Relaxed structures from a DFT study of an adatom of S on free-standing monolayer MoS2 (2H) under 4% biaxial tension

They can include metastable forms and reference structures, such as a clean host or a free molecule. Learned potentials proposed many of the starting structures, and made any amorphous part.

A slab (Mo36S73, charge +2), relaxed in r2SCAN+rVV10:
109
Lattice="19.7951 0 0 -9.8976 17.1431 0 0 0 19" pbc="T T F"
S 0.015 1.931 7.047
S 16.497 1.931 7.046
S 6.59 13.32 7.046
S 9.922 13.32 7.047
S -8.217 16.189 7.047
S 4.934 16.189 7.046
S 3.31 1.91 7.065
S 6.608 1.908 7.067
S 9.904 1.908 7.067
S 13.202 1.911 7.063
S -1.641 4.77 7.068
S 1.659 4.773 7.065
S 4.957 4.767 7.067
S 8.256 4.766 7.067
S 11.555 4.767 7.067
S 14.853 4.773 7.065
S -3.291 7.625 7.071
S 0.008 7.625 7.071
S 3.306 7.623 7.069
S 6.606 7.622 7.067
S 9.907 7.622 7.067
S 13.206 7.624 7.069
S -4.939 10.48 7.071
S -1.642 10.48 7.072
S 1.656 10.479 7.07
S 4.951 10.475 7.064
S 8.256 10.476 7.064
S 11.561 10.475 7.065
S -6.586 13.335 7.068
S -3.29 13.336 7.071
S 0.006 13.336 7.07
S 3.303 13.335 7.067
S -4.934 16.192 7.065
S -1.642 16.193 7.069
S 1.65 16.192 7.064
S 8.256 16.195 7.088
Mo 0.048 0.027 8.548
Mo 16.464 0.027 8.547
Mo 8.256 14.244 8.547
Mo 3.313 0.001 8.576
Mo 6.607 0.004 8.582
Mo 9.905 0.004 8.582
Mo 13.199 0.001 8.575
Mo -1.642 2.859 8.574
Mo 1.658 2.868 8.576
Mo 4.959 2.862 8.58
Mo 8.256 2.861 8.581
Mo 11.553 2.862 8.579
Mo 14.854 2.868 8.575
Mo -3.292 5.719 8.583
Mo 0.009 5.719 8.583
Mo 3.308 5.719 8.582
Mo 6.606 5.718 8.581
Mo 9.906 5.718 8.581
Mo 13.204 5.719 8.582
Mo -4.94 8.576 8.585
Mo -1.641 8.575 8.586
Mo 1.657 8.576 8.585
Mo 4.956 8.574 8.582
Mo 8.256 8.573 8.579
Mo 11.556 8.574 8.582
Mo -6.59 11.431 8.583
Mo -3.291 11.433 8.586
Mo 0.008 11.432 8.586
Mo 3.307 11.431 8.582
Mo 6.601 11.429 8.575
Mo 9.911 11.429 8.575
Mo -8.242 14.291 8.574
Mo -4.939 14.29 8.583
Mo -1.641 14.289 8.585
Mo 1.656 14.29 8.582
Mo 4.959 14.291 8.573
S 8.255 16.194 10.039
S 0.014 1.902 10.086
S 3.308 1.909 10.091
S 6.607 1.909 10.096
S 9.906 1.909 10.095
S 13.204 1.909 10.089
S 16.498 1.902 10.085
S -1.642 4.759 10.093
S 1.658 4.766 10.096
S 4.958 4.765 10.096
S 8.256 4.766 10.095
S 11.555 4.765 10.095
S 14.854 4.766 10.096
S -3.291 7.622 10.099
S 0.008 7.622 10.099
S 3.308 7.623 10.097
S 6.607 7.623 10.095
S 9.905 7.623 10.095
S 13.204 7.622 10.097
S -4.942 10.481 10.099
S -1.641 10.48 10.1
S 1.659 10.481 10.099
S 4.957 10.479 10.095
S 8.256 10.48 10.089
S 11.555 10.479 10.096
S -6.596 13.34 10.093
S -3.292 13.338 10.099
S 0.009 13.338 10.099
S 3.313 13.341 10.092
S 6.615 13.335 10.084
S 9.897 13.335 10.085
S -8.242 16.202 10.086
S -4.94 16.195 10.096
S -1.641 16.195 10.097
S 1.657 16.195 10.095
S 4.959 16.202 10.084
S 8.254 16.194 11.954

A slab (Mo36S73, charge +2, net moment 2 μB), relaxed in r2SCAN+rVV10:
109
Lattice="19.7951 0 0 -9.8976 17.1431 0 0 0 19" pbc="T T F"
S 3.325 1.919 7.526
S 6.626 1.914 7.498
S 9.92 1.915 7.514
S 1.654 4.786 7.528
S 4.971 4.78 7.498
S 8.275 4.777 7.508
S 11.569 4.771 7.542
S -0.016 7.609 7.538
S 3.298 7.628 7.504
S 6.619 7.632 7.514
S 9.916 7.633 7.542
S -1.668 10.465 7.537
S 1.636 10.47 7.518
S 4.943 10.47 7.523
S -3.315 13.324 7.538
S -0.012 13.324 7.518
S 3.293 13.329 7.544
S -4.925 16.182 7.528
S -1.642 16.184 7.504
S 1.642 16.188 7.523
S 0.015 1.902 7.65
S 13.222 1.916 7.573
S -1.656 4.723 7.609
S 14.86 4.743 7.59
S -3.308 7.602 7.565
S 13.2 7.621 7.565
S -4.967 10.476 7.565
S 8.27 10.491 7.573
S 11.537 10.497 7.59
S -6.635 13.346 7.609
S 6.605 13.338 7.635
S -8.243 16.204 7.649
S 4.957 16.193 7.635
S 16.508 1.848 7.685
S 9.855 13.371 7.685
S 8.294 16.216 7.95
Mo 6.628 0.009 9.023
Mo 9.889 0.003 9.027
Mo 4.989 2.88 9.018
Mo 8.266 2.868 9.02
Mo 3.322 5.734 9.023
Mo 6.617 5.723 9.02
Mo 9.908 5.72 9.047
Mo 1.647 8.569 9.035
Mo 4.947 8.562 9.027
Mo -0.011 11.422 9.039
Mo 3.279 11.411 9.043
Mo -1.653 14.284 9.035
Mo 1.624 14.277 9.043
Mo 3.383 0.025 9.069
Mo 13.138 0 9.079
Mo 1.714 2.916 9.07
Mo 11.546 2.865 9.058
Mo 14.843 2.858 9.135
Mo -3.301 5.714 9.103
Mo 0.01 5.724 9.073
Mo 13.199 5.715 9.083
Mo -4.949 8.571 9.082
Mo -1.654 8.568 9.063
Mo 8.255 8.565 9.058
Mo 11.549 8.572 9.083
Mo -6.599 11.427 9.103
Mo -3.304 11.426 9.063
Mo 6.569 11.377 9.08
Mo 9.897 11.424 9.135
Mo -4.935 14.289 9.073
Mo 4.896 14.255 9.111
Mo -1.637 2.858 9.176
Mo -8.241 14.295 9.176
Mo 0.181 0.104 9.285
Mo 8.167 14.204 9.268
Mo 6.488 17.113 9.268
S 6.629 1.921 10.536
S 4.979 4.779 10.536
S 8.253 4.764 10.545
S 3.307 7.621 10.546
S -1.643 16.195 10.546
S 9.886 1.907 10.551
S 13.149 1.909 10.606
S 3.387 1.955 10.566
S -1.636 4.802 10.628
S 1.705 4.819 10.571
S 11.535 4.764 10.58
S 14.833 4.779 10.623
S -3.295 7.631 10.6
S 0.011 7.632 10.573
S 6.595 7.607 10.551
S 9.893 7.607 10.58
S 13.196 7.618 10.598
S 4.908 10.426 10.568
S 8.228 10.432 10.606
S -4.936 10.473 10.6
S -1.647 10.478 10.571
S 1.634 10.464 10.556
S 11.556 10.455 10.623
S -6.557 13.324 10.628
S -3.282 13.335 10.573
S -0.018 13.326 10.556
S 3.233 13.295 10.585
S -4.871 16.209 10.571
S 1.586 16.18 10.568
S 16.466 1.927 10.701
S 0.138 2.094 10.667
S 6.465 13.167 10.659
S 9.902 13.296 10.701
S -8.015 16.214 10.667
S 4.739 16.157 10.659
S 7.49 15.753 11.133
S 9.19 16.733 11.502

A slab (Mo36S73, charge +2), relaxed in r2SCAN+rVV10:
109
Lattice="19.7951 0 0 -9.8976 17.1431 0 0 0 19" pbc="T T F"
S 4.97 4.781 7.45
S 3.325 1.919 7.481
S 6.626 1.912 7.45
S 9.921 1.913 7.465
S 13.224 1.915 7.523
S 14.864 4.745 7.542
S 1.652 4.792 7.48
S 8.275 4.777 7.46
S 11.571 4.771 7.494
S -3.307 7.603 7.519
S -0.018 7.61 7.49
S 3.295 7.629 7.455
S 6.618 7.634 7.464
S 9.918 7.634 7.494
S 13.202 7.622 7.517
S -4.967 10.477 7.519
S -1.67 10.464 7.49
S 1.63 10.468 7.469
S 4.935 10.468 7.471
S 8.27 10.494 7.522
S 11.542 10.499 7.542
S -3.316 13.322 7.49
S -0.016 13.32 7.469
S 3.286 13.325 7.495
S -4.921 16.177 7.48
S -1.643 16.181 7.455
S 1.636 16.182 7.471
S 0.017 1.895 7.625
S 16.514 1.856 7.632
S -1.654 4.721 7.563
S -6.636 13.35 7.563
S 6.587 13.33 7.574
S 9.865 13.372 7.631
S -8.248 16.21 7.626
S 4.941 16.182 7.574
S 8.302 16.221 7.944
Mo 3.391 0.019 9.019
Mo 6.629 0.006 8.973
Mo 9.888 0 8.975
Mo 1.713 2.926 9.019
Mo 4.99 2.88 8.967
Mo 8.267 2.866 8.969
Mo 11.548 2.863 9.005
Mo 0.011 5.727 9.024
Mo 3.321 5.737 8.972
Mo 6.616 5.725 8.969
Mo 9.91 5.72 8.996
Mo 13.202 5.716 9.032
Mo -4.948 8.572 9.033
Mo -1.654 8.569 9.015
Mo 1.644 8.569 8.986
Mo 4.944 8.562 8.975
Mo 8.255 8.568 9.005
Mo 11.552 8.574 9.032
Mo -3.303 11.426 9.015
Mo -0.014 11.42 8.991
Mo 3.274 11.408 8.992
Mo 6.562 11.376 9.022
Mo -4.933 14.288 9.024
Mo -1.654 14.281 8.986
Mo 1.619 14.273 8.992
Mo 3.236 17.137 9.022
Mo -1.627 2.862 9.137
Mo 14.849 2.858 9.082
Mo -3.298 5.715 9.056
Mo -6.597 11.429 9.055
Mo 9.901 11.429 9.081
Mo -8.232 14.302 9.137
Mo 4.891 14.252 9.058
Mo 8.161 14.176 9.205
Mo 6.461 17.12 9.204
Mo 0.188 0.109 9.276
S 6.63 1.92 10.483
S 9.888 1.906 10.497
S 13.154 1.905 10.548
S 3.387 1.954 10.514
S 1.705 4.826 10.523
S 4.978 4.781 10.483
S 8.253 4.764 10.492
S 11.537 4.763 10.526
S -3.294 7.632 10.549
S 0.01 7.633 10.524
S 3.306 7.622 10.494
S 6.595 7.61 10.497
S 9.894 7.609 10.526
S 13.197 7.619 10.546
S 4.905 10.425 10.513
S 8.228 10.437 10.548
S -4.935 10.474 10.549
S -1.648 10.477 10.522
S 1.632 10.462 10.506
S -3.282 13.335 10.524
S -0.021 13.324 10.506
S 3.23 13.293 10.529
S -4.865 16.206 10.524
S -1.643 16.194 10.495
S 1.584 16.177 10.514
S 16.472 1.923 10.645
S 0.153 2.102 10.628
S -1.633 4.806 10.582
S 14.836 4.778 10.571
S 11.556 10.458 10.571
S 6.467 13.165 10.602
S -6.552 13.325 10.583
S 9.901 13.301 10.645
S -8.001 16.224 10.628
S 4.738 16.16 10.602
S 7.53 15.775 11.008
S 9.189 16.736 11.55

A slab (Mo36S73, charge +2), relaxed in r2SCAN+rVV10:
109
Lattice="19.7951 0 0 -9.8976 17.1431 0 0 0 19" pbc="T T F"
S 3.308 1.897 7.048
S 16.458 1.896 7.048
S -1.671 4.782 7.047
S 1.643 4.782 7.047
S -8.246 16.17 7.047
S 8.217 16.17 7.046
S -0.015 1.902 7.088
S 6.591 1.9 7.066
S 9.883 1.901 7.07
S 13.175 1.9 7.066
S 4.938 4.761 7.065
S 8.235 4.759 7.068
S 11.531 4.759 7.068
S 14.828 4.761 7.064
S -3.316 7.624 7.065
S -0.014 7.621 7.068
S 3.287 7.624 7.066
S 6.584 7.617 7.067
S 9.883 7.616 7.068
S 13.182 7.617 7.067
S -4.962 10.474 7.069
S -1.663 10.475 7.071
S 1.635 10.475 7.071
S 4.933 10.474 7.07
S 8.233 10.472 7.067
S 11.534 10.472 7.067
S -6.607 13.325 7.065
S -3.311 13.33 7.071
S -0.014 13.331 7.073
S 3.283 13.33 7.072
S 6.578 13.325 7.065
S 9.883 13.326 7.064
S -4.958 16.185 7.068
S -1.662 16.187 7.072
S 1.634 16.187 7.072
S 4.93 16.185 7.069
Mo 1.675 2.877 8.548
Mo 18.091 2.877 8.547
Mo 9.883 17.094 8.546
Mo 4.94 2.851 8.577
Mo 8.235 2.854 8.584
Mo 11.531 2.854 8.584
Mo 14.826 2.851 8.577
Mo -0.014 5.71 8.574
Mo 3.285 5.718 8.577
Mo 6.586 5.713 8.581
Mo 9.883 5.711 8.582
Mo 13.18 5.713 8.581
Mo 16.481 5.719 8.576
Mo -1.665 8.57 8.583
Mo 1.636 8.57 8.583
Mo 4.935 8.569 8.583
Mo 8.233 8.568 8.582
Mo 11.533 8.569 8.581
Mo 14.831 8.57 8.582
Mo -3.313 11.426 8.585
Mo -0.014 11.426 8.587
Mo 3.284 11.426 8.586
Mo 6.583 11.424 8.582
Mo 9.883 11.423 8.58
Mo 13.183 11.425 8.582
Mo -4.962 14.281 8.583
Mo -1.664 14.283 8.587
Mo 1.635 14.283 8.587
Mo 4.934 14.281 8.584
Mo 8.228 14.278 8.576
Mo 11.539 14.279 8.575
Mo -6.614 17.141 8.574
Mo -3.312 17.14 8.584
Mo -0.014 17.14 8.587
Mo 3.283 17.141 8.584
Mo 6.586 17.141 8.575
S -0.017 1.9 10.038
S 3.282 1.91 10.086
S 6.585 1.902 10.097
S 9.883 1.903 10.099
S 13.181 1.903 10.097
S 16.484 1.91 10.085
S -1.67 4.754 10.085
S 1.641 4.753 10.085
S 4.935 4.76 10.091
S 8.233 4.76 10.097
S 11.533 4.76 10.096
S 14.831 4.76 10.09
S -3.314 7.617 10.096
S -0.015 7.61 10.093
S 3.285 7.617 10.097
S 6.585 7.616 10.096
S 9.883 7.617 10.096
S 13.182 7.616 10.096
S -4.964 10.473 10.097
S -1.664 10.472 10.1
S 1.635 10.472 10.1
S 4.935 10.473 10.098
S 8.234 10.473 10.096
S 11.532 10.473 10.095
S -6.613 13.33 10.096
S -3.315 13.331 10.1
S -0.014 13.33 10.101
S 3.286 13.331 10.1
S 6.584 13.329 10.096
S 9.884 13.329 10.089
S -8.271 16.185 10.084
S -4.968 16.19 10.093
S -1.665 16.188 10.1
S 1.636 16.188 10.101
S 4.941 16.191 10.094
S 8.242 16.184 10.085
S -0.023 1.895 11.954

A slab (Mo36S73, charge +2, net moment 2 μB), relaxed in r2SCAN+rVV10:
109
Lattice="19.7951 0 0 -9.8976 17.1431 0 0 0 19" pbc="T T F"
S 16.487 1.921 7.04
S 4.947 10.471 7.049
S 6.586 13.315 7.042
S 9.91 13.316 7.04
S 4.93 16.19 7.045
S 0.008 1.916 7.051
S 3.306 1.909 7.06
S 6.602 1.904 7.053
S 9.896 1.905 7.051
S 13.193 1.909 7.054
S -1.649 4.76 7.056
S 1.653 4.773 7.056
S 4.951 4.766 7.053
S 8.247 4.761 7.05
S 11.545 4.764 7.053
S 14.845 4.767 7.053
S -3.298 7.619 7.053
S 0.001 7.622 7.053
S 3.3 7.625 7.052
S 6.598 7.618 7.05
S 9.898 7.617 7.052
S 13.197 7.621 7.054
S -4.948 10.477 7.053
S -1.65 10.476 7.053
S 1.65 10.478 7.053
S 8.25 10.47 7.052
S 11.551 10.473 7.051
S -6.598 13.333 7.056
S -3.296 13.331 7.053
S 0.001 13.332 7.053
S 3.3 13.333 7.055
S -8.234 16.191 7.054
S -4.937 16.188 7.055
S -1.645 16.187 7.051
S 1.644 16.191 7.05
S 8.245 16.188 7.105
Mo 0.043 0.029 8.572
Mo 9.896 0 8.568
Mo 13.189 -0.001 8.568
Mo 16.448 0.031 8.56
Mo 1.653 2.867 8.572
Mo 4.956 2.862 8.569
Mo 8.249 2.858 8.568
Mo 11.544 2.863 8.568
Mo 14.841 2.865 8.57
Mo 18.139 2.851 8.567
Mo -3.301 5.716 8.57
Mo 0.002 5.72 8.57
Mo 3.302 5.722 8.569
Mo 6.6 5.715 8.568
Mo 9.895 5.713 8.568
Mo 13.197 5.716 8.569
Mo -4.95 8.571 8.57
Mo -1.649 8.571 8.57
Mo 1.65 8.574 8.569
Mo 4.95 8.571 8.568
Mo 8.25 8.566 8.568
Mo 11.548 8.572 8.569
Mo -6.598 11.426 8.57
Mo -3.298 11.428 8.57
Mo 0 11.428 8.569
Mo 3.302 11.427 8.569
Mo 6.594 11.421 8.567
Mo 9.903 11.419 8.569
Mo 8.248 14.226 8.557
Mo -4.943 14.285 8.57
Mo -1.647 14.284 8.569
Mo 1.649 14.29 8.569
Mo 4.948 14.284 8.57
Mo 11.543 14.281 8.568
Mo -6.588 17.14 8.571
Mo -3.291 17.141 8.569
S 8.213 16.16 10.033
S 0.008 1.916 10.083
S 3.309 1.909 10.082
S 6.604 1.904 10.084
S 9.896 1.905 10.084
S 13.19 1.909 10.083
S 16.482 1.907 10.089
S -1.651 4.755 10.084
S 1.654 4.776 10.083
S 4.952 4.767 10.084
S 8.247 4.761 10.085
S 11.544 4.764 10.084
S 14.844 4.767 10.085
S -3.298 7.619 10.086
S 0.001 7.623 10.087
S 3.301 7.626 10.086
S 6.599 7.618 10.085
S 9.897 7.617 10.084
S 13.196 7.62 10.084
S -4.948 10.477 10.086
S -1.649 10.476 10.087
S 1.651 10.478 10.086
S 4.949 10.471 10.087
S 8.248 10.468 10.084
S 11.55 10.472 10.087
S -6.601 13.333 10.085
S -3.295 13.331 10.087
S 0.002 13.333 10.086
S 3.301 13.333 10.085
S 6.597 13.316 10.088
S 9.894 13.318 10.089
S -8.232 16.191 10.083
S -4.934 16.187 10.084
S -1.645 16.187 10.086
S 1.644 16.192 10.086
S 4.934 16.197 10.087
S 8.24 16.174 11.96

A slab (Mo36S73, charge +1, net moment 1 μB), relaxed in r2SCAN+rVV10:
109
Lattice="19.7951 0 0 -9.8976 17.1431 0 0 0 19" pbc="T T F"
S 6.625 1.912 7.449
S 4.969 4.781 7.449
S 3.323 1.918 7.482
S 9.92 1.913 7.463
S 13.224 1.915 7.522
S 14.864 4.745 7.543
S 1.65 4.791 7.48
S 8.275 4.777 7.459
S 11.571 4.771 7.494
S -3.308 7.602 7.52
S -0.019 7.609 7.491
S 3.293 7.629 7.454
S 6.618 7.633 7.463
S 9.918 7.634 7.494
S 13.202 7.622 7.518
S -4.968 10.477 7.52
S -1.671 10.463 7.49
S 1.629 10.468 7.468
S 4.934 10.468 7.469
S 8.271 10.494 7.522
S 11.541 10.499 7.543
S -3.317 13.321 7.491
S -0.017 13.319 7.468
S 3.286 13.325 7.494
S -4.923 16.176 7.481
S -1.644 16.18 7.454
S 1.636 16.181 7.469
S 0.015 1.893 7.628
S 16.514 1.855 7.634
S -1.655 4.719 7.565
S -6.637 13.349 7.565
S 6.588 13.331 7.573
S 9.864 13.373 7.635
S -8.25 16.209 7.628
S 4.942 16.182 7.573
S 8.303 16.222 7.941
Mo 3.391 0.018 9.023
Mo 6.629 0.005 8.974
Mo 9.887 -0.001 8.975
Mo 1.712 2.926 9.023
Mo 4.989 2.88 8.969
Mo 8.266 2.866 8.969
Mo 11.548 2.863 9.006
Mo 0.01 5.727 9.027
Mo 3.32 5.737 8.974
Mo 6.616 5.724 8.969
Mo 9.909 5.72 8.997
Mo 13.202 5.716 9.034
Mo -4.948 8.571 9.036
Mo -1.654 8.569 9.017
Mo 1.643 8.569 8.987
Mo 4.943 8.562 8.975
Mo 8.254 8.568 9.006
Mo 11.551 8.574 9.034
Mo -3.303 11.425 9.017
Mo -0.015 11.42 8.992
Mo 3.273 11.407 8.992
Mo 6.561 11.376 9.023
Mo -4.933 14.287 9.027
Mo -1.655 14.28 8.987
Mo 1.618 14.273 8.992
Mo 3.236 17.136 9.023
Mo -1.628 2.863 9.142
Mo 14.848 2.859 9.084
Mo -3.298 5.715 9.059
Mo -6.597 11.428 9.059
Mo 9.9 11.428 9.084
Mo -8.232 14.301 9.142
Mo 4.89 14.251 9.059
Mo 8.159 14.176 9.208
Mo 6.459 17.121 9.208
Mo 0.191 0.109 9.284
S 6.629 1.919 10.485
S 9.888 1.905 10.499
S 3.386 1.954 10.518
S 1.705 4.827 10.527
S 4.977 4.78 10.485
S 8.253 4.764 10.494
S 11.537 4.762 10.529
S 0.01 7.634 10.528
S 3.305 7.623 10.496
S 6.594 7.61 10.499
S 9.893 7.609 10.529
S 4.904 10.425 10.515
S -1.648 10.477 10.526
S 1.631 10.462 10.508
S -3.281 13.334 10.528
S -0.021 13.323 10.508
S 3.229 13.292 10.532
S -4.865 16.205 10.527
S -1.643 16.193 10.496
S 1.583 16.177 10.515
S 13.153 1.904 10.55
S 0.152 2.105 10.634
S -1.634 4.808 10.589
S 14.835 4.778 10.576
S -3.295 7.632 10.554
S 13.197 7.618 10.551
S 8.226 10.437 10.551
S -4.935 10.473 10.554
S 11.556 10.458 10.576
S 6.465 13.164 10.606
S -6.55 13.324 10.59
S -7.998 16.221 10.634
S 4.736 16.158 10.605
S 16.469 1.924 10.651
S 9.901 13.3 10.651
S 7.523 15.772 11.011
S 9.185 16.731 11.551

A slab (Mo36S73, charge +1, net moment 1 μB), relaxed in r2SCAN+rVV10:
109
Lattice="19.7951 0 0 -9.8976 17.1431 0 0 0 19" pbc="T T F"
S 0.006 1.925 7.046
S 16.49 1.925 7.046
S 6.583 13.317 7.044
S 9.913 13.316 7.046
S -8.226 16.184 7.046
S 4.927 16.185 7.045
S 3.302 1.906 7.062
S 6.599 1.904 7.064
S 9.896 1.904 7.064
S 13.194 1.906 7.062
S -1.65 4.765 7.065
S 1.651 4.768 7.062
S 4.949 4.763 7.064
S 8.248 4.761 7.064
S 11.547 4.763 7.064
S 14.845 4.768 7.062
S -3.299 7.62 7.067
S 0 7.62 7.067
S 3.298 7.619 7.066
S 6.598 7.618 7.064
S 9.898 7.618 7.064
S 13.198 7.62 7.066
S -4.947 10.475 7.067
S -1.649 10.476 7.069
S 1.648 10.475 7.067
S 4.944 10.471 7.062
S 8.249 10.473 7.062
S 11.552 10.471 7.062
S -6.595 13.331 7.065
S -3.298 13.332 7.067
S -0.001 13.332 7.067
S 3.296 13.331 7.064
S -4.943 16.188 7.062
S -1.65 16.189 7.066
S 1.643 16.188 7.062
S 8.247 16.19 7.083
Mo 0.038 0.021 8.549
Mo 16.457 0.021 8.549
Mo 8.247 14.241 8.549
Mo 6.599 -0.001 8.581
Mo 9.897 -0.001 8.58
Mo -1.65 2.854 8.575
Mo 1.649 2.863 8.575
Mo 4.95 2.858 8.579
Mo 8.248 2.856 8.58
Mo 11.546 2.858 8.578
Mo 14.847 2.863 8.575
Mo -3.3 5.715 8.581
Mo 0.001 5.715 8.581
Mo 3.3 5.715 8.581
Mo 6.598 5.714 8.58
Mo 9.898 5.714 8.58
Mo 13.196 5.715 8.58
Mo -4.948 8.571 8.583
Mo -1.65 8.571 8.584
Mo 1.649 8.571 8.583
Mo 4.949 8.57 8.581
Mo 8.248 8.569 8.579
Mo 11.547 8.57 8.581
Mo -6.598 11.427 8.581
Mo -3.299 11.428 8.584
Mo 0 11.428 8.584
Mo 3.299 11.427 8.581
Mo 6.593 11.425 8.574
Mo 9.903 11.425 8.575
Mo -8.25 14.287 8.574
Mo -4.947 14.285 8.581
Mo -1.65 14.285 8.583
Mo 1.648 14.285 8.581
Mo 4.95 14.286 8.573
Mo -6.593 17.139 8.575
Mo 3.294 17.139 8.575
S 8.246 16.188 10.036
S 0.005 1.899 10.087
S 3.3 1.904 10.091
S 6.598 1.905 10.096
S 9.898 1.905 10.095
S 13.196 1.904 10.09
S 16.489 1.899 10.087
S -1.65 4.756 10.094
S 1.65 4.763 10.096
S 4.949 4.761 10.096
S 8.248 4.761 10.096
S 11.547 4.761 10.096
S 14.845 4.762 10.096
S -3.299 7.618 10.099
S 0 7.618 10.099
S 3.3 7.619 10.097
S 6.599 7.618 10.096
S 9.897 7.618 10.096
S 13.196 7.618 10.097
S -4.949 10.476 10.099
S -1.649 10.476 10.1
S 1.65 10.476 10.099
S 4.949 10.475 10.096
S 8.248 10.476 10.091
S 11.547 10.475 10.096
S -6.603 13.336 10.094
S -3.3 13.333 10.099
S 0.001 13.334 10.099
S 3.304 13.336 10.093
S 6.605 13.331 10.086
S 9.889 13.331 10.087
S -8.249 16.198 10.087
S -4.948 16.19 10.096
S -1.649 16.191 10.097
S 1.649 16.19 10.096
S 4.95 16.197 10.086
S 8.245 16.187 11.956

A slab (Mo36S73), relaxed in r2SCAN+rVV10:
109
Lattice="19.7951 0 0 -9.8976 17.1431 0 0 0 19" pbc="T T F"
S 0.006 1.925 7.044
S 16.491 1.925 7.044
S 6.584 13.318 7.042
S 9.913 13.317 7.043
S -8.227 16.185 7.044
S 4.93 16.185 7.044
S 3.302 1.906 7.06
S 6.6 1.904 7.061
S 9.897 1.904 7.061
S 13.195 1.906 7.059
S -1.649 4.765 7.062
S 1.651 4.768 7.06
S 4.95 4.762 7.061
S 8.248 4.761 7.062
S 11.547 4.762 7.061
S 14.845 4.768 7.059
S -3.299 7.62 7.063
S 0 7.62 7.063
S 3.298 7.619 7.063
S 6.598 7.617 7.061
S 9.898 7.617 7.061
S 13.198 7.619 7.062
S -4.947 10.476 7.063
S -1.649 10.476 7.065
S 1.648 10.476 7.063
S 4.944 10.471 7.059
S 8.249 10.472 7.059
S 11.552 10.471 7.059
S -6.595 13.331 7.062
S -3.298 13.332 7.063
S -0.001 13.332 7.063
S 3.296 13.332 7.062
S -4.943 16.188 7.06
S -1.649 16.189 7.063
S 1.644 16.188 7.06
S 8.249 16.19 7.079
Mo 0.038 0.021 8.552
Mo 6.6 0 8.58
Mo 9.897 -0.001 8.58
Mo 16.46 0.021 8.551
Mo -1.649 2.856 8.575
Mo 1.649 2.864 8.575
Mo 4.951 2.858 8.579
Mo 8.248 2.856 8.58
Mo 11.546 2.857 8.578
Mo 14.848 2.864 8.574
Mo -3.3 5.716 8.58
Mo 0.001 5.716 8.58
Mo 3.3 5.715 8.58
Mo 6.599 5.714 8.579
Mo 9.898 5.714 8.579
Mo 13.196 5.715 8.579
Mo -4.948 8.571 8.581
Mo -1.65 8.571 8.582
Mo 1.649 8.572 8.582
Mo 4.949 8.57 8.58
Mo 8.248 8.569 8.578
Mo 11.547 8.57 8.579
Mo -6.598 11.426 8.58
Mo -3.299 11.428 8.582
Mo 0 11.429 8.582
Mo 3.299 11.427 8.58
Mo 6.593 11.425 8.573
Mo 9.903 11.425 8.574
Mo 8.248 14.241 8.55
Mo -8.249 14.286 8.574
Mo -4.947 14.285 8.58
Mo -1.649 14.285 8.582
Mo 1.648 14.286 8.58
Mo 4.951 14.286 8.574
Mo -6.593 17.139 8.575
Mo 3.295 17.139 8.575
S 8.248 16.188 10.033
S 0.007 1.902 10.089
S 3.3 1.905 10.093
S 6.599 1.905 10.098
S 9.898 1.905 10.097
S 13.197 1.905 10.092
S 16.491 1.901 10.089
S -1.649 4.758 10.095
S 1.651 4.764 10.097
S 4.95 4.761 10.098
S 8.249 4.761 10.097
S 11.547 4.761 10.097
S 14.846 4.763 10.097
S -3.299 7.618 10.1
S 0 7.619 10.1
S 3.3 7.619 10.098
S 6.599 7.618 10.097
S 9.897 7.618 10.097
S 13.196 7.619 10.098
S -4.949 10.476 10.1
S -1.65 10.476 10.1
S 1.65 10.476 10.1
S 4.949 10.475 10.097
S 8.248 10.475 10.092
S 11.548 10.474 10.097
S -6.602 13.335 10.095
S -3.299 13.333 10.1
S 0.001 13.334 10.1
S 3.304 13.335 10.095
S 6.605 13.329 10.088
S 9.891 13.329 10.088
S -8.247 16.197 10.089
S -4.947 16.19 10.097
S -1.649 16.191 10.099
S 1.649 16.19 10.097
S 4.95 16.197 10.088
S 8.247 16.188 11.958
